Relaxed structures: amorphous B63H27Si10 at 2.203 g/cm³

A learned potential made each cell by melting and quenching, and DFT then relaxed it at 0 K.

A cell of the glass, at a fixed density (B77H33Si12), relaxed in r2SCAN+rVV10:
122
Lattice="9.6781 0 0 0 9.6781 0 0 0 9.6781" pbc="T T T"
B 2.79 7.944 0.094
B 5.503 6.273 0.233
B 1.733 6.451 0.221
H 6.438 0.344 0.306
B 7.509 0.844 0.345
B 0.955 3.168 0.502
B 1.903 4.591 0.457
B 8.834 9.407 0.538
B 4.843 4.723 0.649
H 5.581 3.814 0.838
B 8.91 3.275 1.023
Si 3.391 1.599 1.22
B 3.806 8.412 1.314
B 1.444 1.517 1.4
B 7.523 2.169 1.371
B 5.363 7.593 1.355
B 3.304 4.424 1.546
Si 8.347 5.11 1.562
H 6.312 8.265 1.572
H 3.914 9.616 1.59
B 0.378 0.041 1.702
H 6.47 2.511 1.799
B 1.976 5.546 1.847
B 2.478 7.272 1.795
B 5.086 5.959 2.007
B 8.373 0.705 2.061
B 0.543 2.843 2.102
H 3.344 3.383 2.181
H 7.067 4.781 2.179
H 4.565 1.616 2.468
B 8.66 2.407 2.601
B 3.416 5.798 2.618
B 4.138 7.297 2.554
H 7.75 0.013 2.773
B 0.279 1.317 2.759
Si 1.038 8.189 2.761
H 5.809 5.551 2.853
Si 0.834 4.474 3.031
H 2.498 0.154 3.235
Si 9.015 6.759 3.358
H 5.002 3.786 3.455
H 8.22 2.926 3.567
H 6.692 8.787 3.566
H 4.198 7.595 3.692
H 0.74 1.164 3.82
B 4.358 1.544 3.758
H 3.447 5.384 3.84
H 6.79 1.487 3.857
H 2.326 3.058 3.925
H 5.054 8.968 3.855
B 3.051 0.647 4.167
B 4.767 3.019 4.325
H 7.755 4.827 4.441
Si 7.312 7.847 4.483
B 4.675 0.049 4.642
B 5.935 1.626 4.649
B 3.044 2.412 4.621
H 8.72 0.934 4.814
B 0.565 4.579 4.928
Si 1.439 8.12 5.141
B 0.02 6.199 5.202
B 8.547 4.874 5.322
H 6.477 4.164 5.417
Si 3.559 5.405 5.55
Si 5.371 6.939 5.489
B 3.065 9.349 5.527
Si 9.163 9.397 5.498
H 9.105 2.407 5.604
B 5.825 3.209 5.592
H 1.02 1.042 5.677
B 2.219 1.156 5.684
B 1.597 5.629 5.843
B 6.024 0.255 5.957
B 4.143 3.512 5.954
B 9.369 3.489 5.967
B 2.567 2.763 6.341
B 1.345 3.887 6.335
B 7.329 8.808 6.337
B 4.566 9.199 6.337
B 6.46 1.807 6.365
B 8.502 6.121 6.552
H 7.596 1.873 6.656
H 4.752 7.984 6.675
B 0.498 6.679 6.845
H 6.074 6.391 6.875
B 8.32 4.454 7.017
B 7.179 7.074 6.951
B 3.328 0.441 7.088
B 0.641 8.391 7.137
B 5.416 2.912 7.226
B 5.171 1.011 7.339
B 8.71 9.435 7.433
B 3.911 2.285 7.468
B 1.39 5.161 7.505
H 3.13 7.247 7.451
B 0.153 3.839 7.619
B 2.422 1.778 7.763
H 4.876 5.282 7.755
B 9.391 5.541 7.962
B 7.34 8.415 8.011
Si 6.912 3.73 8.258
H 6.48 9.082 8.44
Si 2.03 9.151 8.378
H 5.42 0.717 8.452
B 3.202 6.862 8.589
B 8.731 0.96 8.739
B 2.53 5.312 8.699
H 4.941 8.482 8.716
B 9.645 8.602 8.663
B 9.616 2.665 8.833
B 4.291 5.453 8.77
B 7.128 6.989 8.854
B 3.374 2.477 9.101
B 1.462 1.839 9.196
B 0.204 6.88 9.243
B 6.937 5.442 9.269
B 7.95 2.425 9.362
B 3.455 4.104 9.517
B 8.451 6.137 9.529
B 4.489 7.726 9.486
B 0.649 0.362 9.622
B 8.438 7.862 9.579

A cell of the glass, at a fixed density (B77H33Si12), relaxed in r2SCAN+rVV10:
122
Lattice="9.6781 0 0 0 9.6781 0 0 0 9.6781" pbc="T T T"
H 0.134 9.664 0.05
B 1.254 2.316 0.082
H 2.837 6.221 0.055
H 5.716 1.121 0.392
H 5.917 6.377 0.483
H 2.805 0.509 0.583
Si 3.985 3.477 0.682
B 6.906 3.369 0.887
B 1.228 7.831 0.885
B 2.245 6.493 1.038
B 8.013 2.081 1.105
H 3.514 8.627 1.102
Si 7.887 8.668 1.135
H 1.181 2.455 1.247
B 0.529 6.315 1.174
B 6.335 1.739 1.28
H 9.244 4.194 1.376
H 3.006 4.258 1.376
H 6.681 7.896 1.583
B 8.323 3.582 1.838
H 1.434 4.194 1.769
H 4.322 5.934 1.832
B 2.704 8.075 1.767
B 9.518 7.745 1.912
H 0.921 0.386 1.998
B 5.461 3.116 1.979
H 6.972 5.619 1.974
B 7.68 0.728 2.051
H 4.222 0.834 2.139
B 6.93 4.457 2.216
B 1.604 5.292 2.162
B 1.104 8.917 2.205
H 0.406 5.81 2.405
B 3.342 6.353 2.373
B 5.167 1.406 2.576
H 2.327 2.43 2.728
H 0.293 2.1 2.848
B 8.785 2.083 2.777
H 4.72 8.387 3.052
B 6.44 0.391 3.325
B 3.689 7.88 3.256
H 6.21 8.926 3.266
H 6.187 6.704 3.423
B 7.85 3.835 3.524
B 5.987 4.024 3.548
Si 8.237 7.319 3.523
B 2.645 5.167 3.646
B 2.235 8.832 3.558
B 8.073 0.703 3.722
B 4.901 2.777 3.692
Si 3.044 3.28 3.709
B 0.427 8.211 3.669
H 2.397 0.315 3.78
B 1.023 5.176 3.925
H 0.59 4.079 4.083
B 3.635 6.417 4.081
B 5.345 1.286 4.266
Si 5.406 5.757 4.254
B 8.767 9.032 4.377
B 0.423 6.58 4.521
H 4.426 0.554 4.645
Si 8.556 5.35 4.742
H 6.007 7.942 4.691
Si 8.334 2.385 4.815
H 1.904 2.735 4.75
B 3.031 7.887 4.835
B 6.245 2.8 4.931
B 6.857 1.098 4.963
B 2.162 6.184 5.052
B 1.386 7.83 5.073
B 0.404 9.217 5.366
B 6.492 8.078 5.742
Si 3.842 9.323 5.945
B 1.793 2.525 5.987
B 8.196 8.521 5.997
B 1.011 0.897 6.226
B 0.043 2.336 6.227
B 5.676 5.462 6.161
B 6.913 0.018 6.251
B 6.237 3.779 6.332
H 0.368 4.806 6.447
B 2.708 1.14 6.543
B 7.471 5.152 6.456
B 7.495 6.91 6.583
B 5.486 8.852 6.892
B 0.716 3.782 6.998
B 4.618 4.11 7.045
Si 2.244 5.764 7.011
B 5.876 7.175 7.104
B 3.165 2.962 7.175
B 8.219 9.612 7.43
B 4.713 5.832 7.545
Si 1.068 7.888 7.475
B 9.378 1.141 7.551
B 8.951 2.954 7.62
B 7.513 3.813 7.594
B 8.683 7.909 7.58
B 1.765 0.228 7.768
H 3.72 6.559 7.757
B 5.893 3.264 7.942
B 6.577 0.069 7.959
B 3.464 1.355 8.071
B 2.067 4.079 8.122
B 7.18 7.087 8.249
Si 5.393 1.462 8.388
B 7.714 5.398 8.448
B 5.895 8.275 8.505
B 0.467 3.641 8.744
B 5.063 4.628 8.708
B 7.633 8.647 8.829
B 9.412 2.125 8.997
B 2.851 2.658 8.963
B 0.685 0.768 9.054
B 6.695 4.179 9.136
H 2.255 4.804 9.057
B 6.19 5.85 9.142
B 2.341 1.03 9.315
H 1.177 8.17 9.414
H 5.08 8.232 9.372
Si 9.323 5.199 9.529
H 8.329 1.687 9.612
H 4.241 4.884 9.626

A cell of the glass, at a fixed density (B77H33Si13), relaxed in r2SCAN+rVV10:
123
Lattice="9.7529 0 0 0 9.7529 0 0 0 9.7529" pbc="T T T"
B 6.07 4.386 0.138
B 7.701 4.9 0.203
B 2.605 5.998 0.172
B 6.255 1.375 0.348
B 8.743 3.513 0.338
B 0.876 6.626 0.278
B 3.716 2.753 0.44
B 0.993 8.421 0.608
B 5.512 2.883 0.653
H 1.299 3.955 0.897
B 3.808 0.042 1.1
H 4.712 7.248 1.107
B 1.526 5.147 1.166
B 3.562 7.058 1.208
B 7.613 1.025 1.393
B 3.009 1.549 1.41
H 0.231 2.007 1.38
B 2.708 8.593 1.386
B 5.511 0.112 1.473
H 6.705 6.692 1.533
H 7.977 9.668 1.474
B 8.754 2.302 1.57
B 8.559 4.804 1.69
B 6.788 5.516 1.651
H 8.529 8.008 1.656
Si 4.682 4.37 1.769
B 3.095 5.532 1.758
B 0.126 5.873 1.782
B 9.667 7.757 1.87
H 6.068 8.913 1.903
B 6.015 1.827 2.024
B 1.172 9.098 2.108
Si 1.292 1.288 2.323
B 3.797 2.641 2.378
B 4.475 1.053 2.471
B 7.558 1.937 2.841
B 8.499 3.427 2.988
B 1.599 5.51 2.958
B 3.123 6.727 2.965
B 5.912 4.829 3.099
B 7.556 4.844 3.117
B 2.411 8.362 3.128
B 0.218 6.727 3.237
B 6.729 3.351 3.47
H 5.988 7.447 3.46
B 0.667 8.351 3.535
H 7.851 1.181 3.699
B 3.005 3.154 3.946
H 3.051 9.031 3.924
B 1.736 7.051 3.959
B 1.385 2.248 4.071
Si 4.461 5.812 4.129
B 9.653 3.33 4.223
B 1.598 4.247 4.151
Si 4.297 0.433 4.291
Si 8.525 6.067 4.282
H 7.856 9.341 4.432
B 6.083 7.577 4.637
H 5.898 1.177 4.817
B 2.957 1.69 5.036
Si 9.719 9.566 5.016
Si 5.902 2.652 5.121
B 3.222 4.479 5.06
H 1.899 6.928 5.116
B 9.72 1.834 5.17
B 7.191 8.74 5.246
B 0.247 4.582 5.332
B 5.466 9.007 5.317
B 3.986 2.988 5.382
H 6.047 5.133 5.434
H 9.582 5.731 5.459
B 7.475 7.089 5.498
H 3.601 7.286 5.494
B 1.479 1.296 5.628
H 1.567 0.047 5.658
B 6.024 6.271 5.813
B 9.009 3.259 5.935
B 4.666 7.519 5.969
B 1.832 4.824 6.25
B 3.235 3.739 6.748
H 1.972 5.929 6.655
H 0.422 7.027 6.673
H 4.121 0.379 6.836
B 7.808 8.201 6.755
B 4.856 9.212 6.831
B 6.611 9.465 6.842
H 7.003 0.832 6.941
B 2.401 1.971 6.923
B 0.49 2.328 6.869
Si 9.682 8.389 6.941
Si 7.114 3.265 6.957
B 0.27 4.21 7.001
H 2.153 7.703 7.174
B 5.223 6.393 7.263
B 7.056 6.683 7.298
Si 5.026 4.445 7.442
B 1.721 3.52 7.525
H 9.727 1.682 7.702
Si 8.336 5.137 7.832
B 4.393 7.816 7.811
H 2.891 9.364 7.834
H 5.122 2.27 8.01
B 2.771 8.072 8.12
B 2.44 0.854 8.253
B 7.146 8.305 8.269
B 5.524 8.941 8.386
B 5.806 7.294 8.616
Si 0.943 9.421 8.697
B 7.396 3.492 8.948
H 3.156 5.475 8.919
H 8.676 1.235 9.002
H 0.245 6.423 9.038
B 4.918 1.937 9.141
H 5.23 4.987 9.223
H 7.914 8.496 9.163
Si 2.452 3.926 9.284
H 8.126 5.931 9.414
B 3.461 1.106 9.532
H 0.003 3.608 9.49
B 5.015 0.233 9.56
B 8.001 1.925 9.709
H 5.885 6.803 9.661
B 2.351 7.64 9.711

A cell of the glass, at a fixed density (B77H33Si12), relaxed in r2SCAN+rVV10:
122
Lattice="9.6781 0 0 0 9.6781 0 0 0 9.6781" pbc="T T T"
B 8.728 9.449 0.324
B 6.477 1.416 0.444
H 2.763 8.768 0.611
B 4.687 4.184 0.686
B 7.641 4.986 0.742
B 7.59 3.21 0.801
B 0.935 3.779 0.751
Si 0.471 8.04 0.915
B 7.289 9.658 1.002
H 1.448 0.066 1.093
B 0.355 0.57 1.063
B 4.026 2.647 1.062
B 3.688 5.556 1.084
B 5.146 8.184 1.073
B 2.321 2.636 1.32
B 6.205 4.232 1.304
B 2.005 5.172 1.254
B 9.076 3.965 1.392
B 3.493 8.628 1.511
B 5.258 1.681 1.647
B 4.769 0.04 1.711
B 3.33 4.036 1.867
B 4.157 6.95 1.904
B 8.735 9.345 1.989
B 6.769 5.665 2.144
H 1.492 5.781 2.137
B 6.581 2.734 2.17
B 8.529 5.61 2.187
B 6.294 8.921 2.154
H 2.232 1.831 2.291
B 8.381 2.612 2.289
B 5.848 7.13 2.257
B 9.313 1.222 2.458
B 6.205 4.25 3.026
Si 9.13 7.513 3.003
B 3.088 7.806 2.954
B 3.739 9.428 3.022
B 5.335 0.719 3.093
B 8.956 4.121 3.093
H 2.011 7.365 3.103
H 0.402 4.572 3.521
B 8.414 0.224 3.611
Si 1.157 1.483 3.608
B 7.596 5.051 3.603
B 4.625 7.244 3.573
B 7.534 3.291 3.656
H 5.269 4.432 3.714
B 6.805 0.042 3.773
Si 6.899 7.688 3.842
Si 3.328 4.289 3.859
H 3.637 5.676 4.311
B 4.054 0.676 4.391
Si 1.221 3.618 4.488
B 0.577 8.139 4.512
B 3.664 8.53 4.51
H 7.577 5.629 4.646
B 5.725 0.846 4.779
H 3.371 1.571 4.756
H 3.989 3.37 4.81
B 1.295 0.03 4.864
B 9.265 9.458 4.951
H 1.361 5.9 5.149
Si 6.755 2.432 5.222
B 5.111 7.676 5.158
B 2.184 8.346 5.252
B 6.315 8.912 5.277
H 6.046 4.03 5.455
B 1.183 6.985 5.583
H 8.271 7.114 5.619
B 4.733 9.368 5.673
H 0.59 3.952 5.768
B 9.164 7.831 5.891
B 0.367 0.882 6.021
H 0.175 2.051 5.988
H 4.965 6.951 6.065
H 6.995 8.702 6.194
H 4.152 5.305 6.531
B 8.71 9.62 6.538
H 7.598 2.081 6.568
H 4.472 2.505 6.608
H 7.001 6.522 6.573
B 1.873 9.563 6.638
B 6.225 4.085 6.675
H 8.683 4.408 6.759
B 2.17 7.707 6.843
H 7.725 0.482 6.88
H 2.796 0.548 6.957
H 2.464 2.44 7.112
H 2.309 5.116 7.074
B 0.553 7.117 7.157
H 3.197 7.25 7.205
B 4.955 5.02 7.34
B 6.616 5.65 7.262
B 6.944 2.79 7.459
B 5.14 2.986 7.468
B 7.752 4.365 7.49
H 0.262 6.029 7.548
Si 5.02 0.095 7.606
B 0.361 0.234 7.572
B 9.178 8.383 7.555
H 0.204 3.595 7.808
B 1.189 8.526 7.982
B 2.496 2.897 8.203
B 2.396 4.741 8.186
B 5.917 1.774 8.498
B 5.594 6.03 8.52
B 1.057 3.698 8.619
B 7.386 5.567 8.808
Si 5.479 7.944 8.86
Si 7.79 8.081 8.88
Si 9.403 1.401 8.957
B 7.617 2.326 8.995
B 4.178 3.189 8.986
B 4.102 5.035 9.001
H 1.599 8.52 9.116
H 3.386 0.777 9.204
H 2.699 7.086 9.173
B 1.171 5.153 9.444
B 2.666 5.949 9.423
Si 9.192 6.202 9.37
B 3.068 1.911 9.489
B 1.393 2.329 9.579

A cell of the glass, at a fixed density (B77H33Si12), relaxed in r2SCAN+rVV10:
122
Lattice="9.6781 0 0 0 9.6781 0 0 0 9.6781" pbc="T T T"
B 6.195 1.521 0.022
B 0.43 8.654 0.02
B 5.552 3.179 0.088
Si 4.129 5.96 0.104
B 9.028 2.626 0.184
B 1.928 7.785 0.242
H 4.194 8.919 0.329
B 7.971 1.317 0.367
B 2.587 2.897 0.445
B 6.795 4.544 0.419
B 7.17 2.836 0.763
Si 9.548 5.846 0.878
B 1.895 1.273 0.981
B 4.25 3.175 1.137
B 3.145 4.509 1.064
H 9.588 8.734 1.114
Si 5.04 0.406 1.221
B 0.882 2.62 1.164
B 6.857 7.59 1.179
B 9.541 3.945 1.296
B 1.54 4.158 1.342
B 5.352 6.791 1.414
B 3.604 1.634 1.664
B 6.721 5.782 1.658
Si 8.689 0.362 1.954
B 8.17 6.772 2.06
Si 2.322 7.15 2.254
B 5.591 8.478 2.274
B 0.741 1.331 2.401
B 2.424 0.677 2.492
B 4.216 4.308 2.478
H 2.774 9.227 2.496
B 7.677 8.471 2.643
Si 6.836 2.604 2.723
B 4.683 2.66 2.745
B 5.192 5.65 2.702
B 4.288 7.226 2.668
B 2.553 4.547 2.756
H 7.687 1.325 3.002
Si 8.718 3.978 3.129
H 1.545 8.221 3.232
B 1.56 5.677 3.408
B 7.721 5.713 3.39
B 3.394 1.726 3.662
B 8.6 7.268 3.665
B 6.301 9.133 3.744
B 0.512 2.546 3.786
B 1.206 4.105 3.849
H 6.143 0.614 3.939
B 1.662 1.235 3.871
B 3.611 3.497 3.873
B 4.569 6.375 4.135
B 4.843 8.116 4.085
B 6.168 5.572 4.234
H 4.027 1.047 4.403
Si 0.789 7.273 4.365
H 3.946 8.784 4.415
B 7.759 8.485 4.542
H 1.394 0.32 4.61
B 2.146 2.794 4.557
H 3.601 5.863 4.574
H 6.096 4.482 4.677
H 8.903 0.646 4.83
H 4.078 3.929 4.88
B 7.383 6.724 4.884
H 7.572 2.992 4.995
B 1.093 5.306 5.022
B 6.257 8.359 5.255
B 5.574 6.848 5.371
Si 0.204 1.756 5.531
H 3.248 9.517 5.595
H 5.231 2.181 5.709
B 8.591 9.441 5.682
H 2.186 2.753 5.773
H 1.86 5.111 5.933
H 7.811 6.354 5.992
H 5.942 9.292 6.04
H 7.521 0.469 6.183
B 7.478 2.96 6.18
B 1.321 8.077 6.18
Si 9.304 5.582 6.278
H 3.253 6.436 6.276
H 6.047 4.896 6.416
H 1.414 1.161 6.484
H 5.178 6.404 6.467
B 2.767 8.965 6.51
B 5.96 2.412 6.613
B 9.614 8.822 6.905
B 8.844 2.449 7.005
B 2.765 7.253 6.958
B 1.382 0.065 7.078
B 7.43 1.395 7.059
B 6.483 4.093 7.13
B 8.344 4.109 7.195
Si 5.681 8.021 7.202
B 0.252 7.107 7.362
H 5.075 0.545 7.645
H 4.029 3.154 7.707
B 3.842 8.411 7.695
H 3.309 1.307 7.918
B 2.874 0.22 7.991
B 5.862 1.351 7.96
B 5.171 3.027 8.002
H 1.834 5.206 8.099
B 1.719 6.393 8.107
B 9.444 3.215 8.335
H 0.905 3.533 8.294
H 7.526 6.148 8.26
B 0.242 0.088 8.393
H 4.856 5.307 8.418
B 9.058 8.161 8.416
B 8.895 1.421 8.5
B 7.38 4.993 8.466
B 7.224 0.617 8.686
B 5.754 4.487 8.721
B 3.139 7.19 8.665
H 2.632 2.842 8.944
Si 7.205 8.292 8.955
B 0.473 7.011 9.097
B 3.235 8.809 9.259
B 1.77 0.05 9.475
B 8.451 4.18 9.585

A cell of the glass, at a fixed density (B77H33Si12), relaxed in r2SCAN+rVV10:
122
Lattice="9.6781 0 0 0 9.6781 0 0 0 9.6781" pbc="T T T"
H 8.842 0.871 0.174
H 1.068 2.736 0.341
B 5.691 7.193 0.522
B 3.983 4.06 0.634
H 0.006 6.181 0.737
B 6.488 8.719 0.694
B 3.709 2.307 0.814
B 5.691 4.458 0.802
B 4.72 8.584 0.756
B 5.315 1.613 0.895
B 6.553 2.915 0.948
Si 2.984 5.672 1.005
H 8.102 6.832 1.047
H 8.982 8.239 1.014
B 1.6 0.311 1.148
B 9.492 0.798 1.171
B 1.035 1.993 1.247
H 1.951 7.524 1.359
B 7.121 7.232 1.533
B 5.514 0.105 1.647
B 5.856 5.918 1.623
B 4.964 3.146 1.727
B 4.324 7.022 1.717
B 2.581 1.568 1.839
B 9.52 8.815 1.849
H 1.735 5.369 1.873
Si 8.182 3.332 2.044
B 1.579 8.464 1.992
B 6.987 9.312 2.283
B 9.506 2.016 2.437
B 4.173 8.844 2.37
B 2.699 9.656 2.468
B 8.566 0.46 2.581
Si 6.436 1.754 2.743
B 1.464 2.543 2.839
B 6.84 6.325 2.982
Si 2.161 4.385 3.107
B 0.492 7.753 3.11
B 5.125 6.023 3.196
B 7.223 7.965 3.291
B 4.665 2.842 3.393
H 3.842 1.988 3.495
Si 8.074 4.974 3.491
B 4.454 7.623 3.5
B 8.713 8.67 3.495
B 5.732 8.957 3.529
B 4.154 4.573 3.626
B 1.809 8.788 3.748
Si 0.483 5.796 3.75
B 7.542 3.135 4.163
B 5.966 7.163 4.185
B 9.117 0.526 4.331
B 0.697 1.912 4.337
B 5.95 2.477 4.536
B 0.308 8.574 4.587
B 1.191 0.32 4.766
Si 3.041 7.833 4.834
B 4.684 3.572 4.919
B 5.195 5.206 4.874
B 8.67 2.216 5.006
Si 5.963 0.58 5.175
B 6.415 4.028 5.22
H 2.817 4.794 5.397
H 7.779 6.398 5.636
B 7.958 0.752 5.679
B 0.528 5.752 5.749
H 3.951 3.197 5.759
H 4.562 5.797 5.796
B 0.312 7.492 5.82
B 1.719 1.538 5.865
H 2.843 1.894 5.957
B 0.415 2.741 6.009
H 7.199 8.204 6.032
Si 5.689 7.112 6.127
B 1.918 6.917 6.231
B 2.158 5.196 6.263
Si 4.333 8.981 6.348
B 8.703 6.531 6.366
B 1.148 0.131 6.632
B 8.647 1.994 6.702
B 0.797 4.237 6.708
B 9.056 0.246 6.846
Si 7.579 3.948 6.802
B 7.565 9.088 6.766
H 5.363 2.684 6.95
B 9.083 5.132 7.199
H 6.261 6.345 7.232
B 8.99 8.044 7.151
B 1.049 8.179 7.168
B 0.518 1.552 7.325
H 7.926 2.483 7.582
B 2.776 6.075 7.59
H 3.871 6.495 7.667
H 6.814 9.329 7.654
B 2.144 4.451 7.814
H 2.71 3.255 8.04
Si 2.642 9.348 7.964
B 5.273 2.878 8.095
B 8.611 6.632 8.126
H 4.871 5.363 8.252
H 0.849 1.896 8.401
B 1.782 7.274 8.444
H 4.243 0.675 8.456
B 0.53 4.627 8.479
H 7.461 4.244 8.605
B 0.132 7.812 8.598
H 7.579 6.532 8.686
H 7.099 1.21 8.761
B 3.735 3.169 8.885
B 4.944 4.397 8.882
B 4.535 1.653 9.042
B 1.901 5.64 9.019
B 6.474 3.686 9.067
H 5.65 6.841 9.075
H 2.563 7.939 9.118
B 6.289 1.951 9.169
H 0.012 3.838 9.196
B 0.311 6.258 9.271
H 9.656 8.753 9.265
H 7.124 9.065 9.448
H 2.083 0.193 9.468
H 4.016 8.868 9.528
